Zr2ZnGa3 (R-3m)

The starting structure is a guess, made by putting other elements into another crystal's structure, and relaxing or resizing it with learned potentials.

The geometry is from r2SCAN (our DFT code, 500 eV cutoff) under symmetry constraints. Values from PBEsol (our DFT code) follow a separate relaxation.

Computing times, on virtual CPUs of a shared AMD EPYC server
Method | k-points | One run
r2SCAN (our DFT code) | 10×10×10 | 72 s on 1 CPU
PBEsol (our DFT code) | 10×10×10 | 36 s on 1 CPU
r2SCAN+SOC (our DFT code) | 10×10×10 | 80 s on 2 CPUs
HSE06 (our DFT code) | 8×8×8 | 59 s on 6 CPUs
HSE12s+SOC (our DFT code) | 8×8×8 | 2.6 min on 16 CPUs
One run is the wall time to compute the 6-atom cell from scratch, at fixed geometry with those k-points, plus any analysis of its bands, orbitals and charges, which differs between methods.

The plasma energy is the unscreened one, from the bands' slopes on the Fermi surface, which was sampled on a fine grid of its own, and not on the k-mesh. It is not the plasmon's energy, which is shifted by transitions between bands. Among metals that have been measured, Drude fits to optical data mostly come within 10% of such values for simple and noble metals. They are up to about 40% lower for transition metals and their compounds, and lower still for strongly correlated ones. The mean over directions is a root mean square. The resistivity is only the part that phonons cause in a perfect, ordered crystal, by the Boltzmann equation with harmonic phonons and no thermal expansion. In tests, half of 74 compounds measured 1.1 to 2 times r2SCAN's value, or 1.2 to 2.1 times PBEsol's, in part from their defects. A quarter measured more, carbides often several times as much, and a few about a third less than was computed. The mean over directions is the inverse of the mean conductivity, and is near a polycrystal's value.

The crystal is trigonal (R-3m). Its primitive cell in POSCAR format:
Zr2ZnGa3
1.0
2.6286 1.5176 4.2153
-2.6286 1.5176 4.2153
0 -3.0353 4.2153
Zn Ga Zr
1 3 2
Direct
0 0 0
0 0 0.5
0.5 0 0
0 0.5 0
0.3751 0.3751 0.3751
0.6249 0.6249 0.6249

At 0 K, r2SCAN finds no imaginary vibration in a supercell of 48 atoms.

Property | Method and value
Formation energy (eV/atom) | r2SCAN gives −0.560, PBEsol gives −0.553
Volume per atom (Å³) | r2SCAN gives 16.82, PBEsol gives 16.47
Resistivity from phonons at 300 K (mean over directions), in μΩ cm | r2SCAN gives 30.5, PBEsol gives 32.3
Drude plasma energy (mean over directions), in eV | r2SCAN gives 2.55, PBEsol gives 2.47

It has no band gap in r2SCAN, and the states at the Fermi level are mainly Zr d. It has none in HSE06 or HSE12s+SOC either. VdW-DF2 in the program VASP disagrees on the formation energy, giving −0.246 eV/atom.